Relaxed surfaces of Ba2Nb5O9 (P4/mmm)

Miller indices refer to the conventional cell with roughly a = 4.2 Å, c = 12.2 Å. A slab's termination, or an adsorbate's site, needn't be the most stable one. Unless it was free, the lattice is the bulk crystal's, which may come from another functional.

A (001) slab (2 Ba, 5 Nb and 9 O atoms), relaxed in r2SCAN with the first 5 atoms held:
16
Lattice="4.179 0 0 0 4.179 0 0 0 26.0967" pbc="T T F"
O 2.09 2.09 11.926
Ba 0 0 12.018
O 2.09 0 13.967
O 0 2.09 13.967
Nb 2.09 2.09 14.086
O 2.09 2.09 7.992
Ba 0 0 8.062
O 2.09 0 9.921
O 0 2.09 9.921
Nb 2.09 2.09 9.94
O 0 0 16.047
Nb 2.09 0 16.115
Nb 0 2.09 16.115
Nb 2.09 2.09 18.068
O 2.09 0 18.164
O 0 2.09 18.164

A (100) slab (6 Ba, 15 Nb and 27 O atoms), relaxed in r2SCAN with the first 16 atoms held:
48
Lattice="4.179 0 0 0 12.246 0 0 0 26.2476" pbc="T T F"
O 0 0 12.079
Nb 2.09 0 12.079
O 2.09 1.967 12.079
O 0 4.008 12.079
Nb 2.09 4.127 12.079
Nb 0 6.123 12.079
Nb 2.09 8.119 12.079
O 0 8.238 12.079
O 2.09 10.279 12.079
O 2.09 0 14.169
Ba 0 2.059 14.169
O 2.09 4.008 14.169
O 0 6.123 14.169
Nb 2.09 6.123 14.169
O 2.09 8.238 14.169
Ba 0 10.187 14.169
O 0 4.048 7.68
O 0 8.198 7.68
Nb 2.09 4.12 7.919
Nb 0 6.123 7.921
Nb 2.09 8.126 7.919
O 2.09 1.947 7.983
O 2.09 10.299 7.983
O 0 0 8.096
Nb 2.09 0 8.131
Ba 0 2.102 9.922
O 2.09 4.011 9.932
O 0 6.123 9.94
Nb 2.09 6.123 9.869
O 2.09 8.235 9.932
Ba 0 10.144 9.922
O 2.09 0 10.04
O 0 4.007 16.245
O 0 8.239 16.245
O 0 0 16.268
Nb 2.09 0 16.312
O 2.09 1.984 16.269
Nb 2.09 4.161 16.303
Nb 0 6.123 16.336
Nb 2.09 8.085 16.303
O 2.09 10.262 16.269
O 2.09 0 18.23
Ba 0 2.19 18.212
Ba 0 10.056 18.212
O 2.09 3.996 18.334
Nb 2.09 6.123 18.282
O 2.09 8.25 18.334
O 0 6.123 18.409

A (101) slab (6 Ba, 15 Nb and 27 O atoms), relaxed in r2SCAN with the first 19 atoms held:
48
Lattice="4.179 0 0 0 12.9394 0 0 0 27.6833" pbc="T T F"
O 0 1.769 11.855
Nb 2.09 1.882 11.894
Ba 0 8.292 11.873
Nb 0 3.77 12.538
O 2.09 10.24 12.538
Nb 2.09 5.659 13.183
O 0 5.772 13.221
Ba 0 12.189 13.203
O 2.09 1.094 13.833
O 2.09 7.704 13.88
O 0 3.095 14.516
Nb 2.09 3.095 14.516
O 0 9.565 14.516
Nb 2.09 9.565 14.516
O 2.09 5.097 15.199
O 2.09 11.427 15.151
O 0 0.419 15.81
Nb 2.09 0.532 15.849
Ba 0 6.942 15.828
O 0 3.365 7.61
Nb 2.09 3.465 7.99
Nb 0 5.168 8.656
O 2.09 11.742 8.868
O 0 7.18 9.097
Nb 2.09 7.017 9.283
Ba 0 0.381 9.35
O 2.09 2.441 9.741
O 2.09 8.974 10.035
O 0 4.481 10.546
Nb 2.09 4.461 10.467
Nb 2.09 10.852 10.48
O 0 10.916 10.663
O 2.09 6.431 11.201
O 2.09 12.792 11.3
O 2.09 8.796 16.438
Nb 0 2.39 16.548
Nb 2.09 4.246 17.207
O 0 4.428 17.191
Ba 0 11.109 17.615
O 2.09 12.729 17.759
O 2.09 6.256 18.29
O 0 8.102 18.308
Nb 2.09 8.277 18.276
Nb 2.09 1.747 18.38
O 0 1.7 18.506
O 2.09 3.683 19.18
O 2.09 9.836 19.175
Ba 0 5.289 19.644

A (201) slab (10 Ba, 25 Nb and 45 O atoms), relaxed in r2SCAN with the first 29 atoms held:
80
Lattice="4.179 0 0 0 24.8459 0 0 0 26.0833" pbc="T T F"
O 2.09 9.781 11.342
Ba 0 22.114 11.327
O 0 11.72 11.673
Nb 2.09 11.72 11.673
O 2.09 24.143 11.673
Ba 0 1.327 12.019
O 2.09 13.659 12.004
O 2.09 3.248 12.347
O 0 15.671 12.347
Nb 2.09 15.789 12.367
O 0 5.333 12.703
Nb 2.09 5.333 12.703
Nb 0 17.756 12.703
Nb 2.09 19.723 13.039
O 2.09 7.418 13.059
O 0 19.841 13.059
Ba 0 9.339 13.387
O 2.09 21.853 13.402
O 2.09 11.369 13.733
O 0 23.792 13.733
Nb 2.09 23.792 13.733
O 2.09 0.885 14.064
Ba 0 13.398 14.079
O 0 2.897 14.407
Nb 2.09 3.014 14.427
O 2.09 15.32 14.407
Nb 0 4.981 14.763
O 0 17.404 14.763
Nb 2.09 17.404 14.763
O 0 16.586 7.93
Ba 0 2.306 8.031
O 2.09 3.99 8.234
Nb 2.09 16.677 8.271
O 0 6.068 8.536
Nb 2.09 6.07 8.668
Nb 0 18.522 8.665
O 0 20.583 8.729
O 2.09 8.147 8.975
Nb 2.09 20.428 8.959
O 2.09 22.547 9.33
Ba 0 9.908 9.377
O 2.09 1.568 9.677
Nb 2.09 24.397 9.749
O 0 24.528 9.671
O 2.09 12.058 9.768
Ba 0 14.027 10.04
O 2.09 16.002 10.179
O 0 3.599 10.299
Nb 2.09 3.766 10.259
Nb 0 5.707 10.582
O 0 18.133 10.641
Nb 2.09 18.124 10.562
Nb 2.09 7.642 10.957
O 0 7.772 11.017
O 2.09 20.203 10.965
Nb 2.09 6.974 15.118
O 0 7.088 15.065
O 2.09 19.477 15.147
O 2.09 9.081 15.361
Ba 0 21.381 15.475
O 0 10.999 15.702
O 2.09 23.379 15.708
Nb 2.09 11.077 15.921
O 2.09 13.022 16.007
O 2.09 2.666 16.425
Nb 2.09 15.091 16.388
O 0 14.977 16.624
Nb 2.09 4.728 16.714
Nb 0 17.051 16.738
Ba 0 1.02 16.754
O 0 4.663 16.822
O 2.09 6.769 17.124
Nb 2.09 19.021 17.094
O 0 19.036 17.348
Ba 0 8.698 17.374
O 2.09 21.078 17.45
O 2.09 10.462 17.632
O 0 23.048 17.573
Nb 2.09 23.079 17.573
O 2.09 24.788 18.216
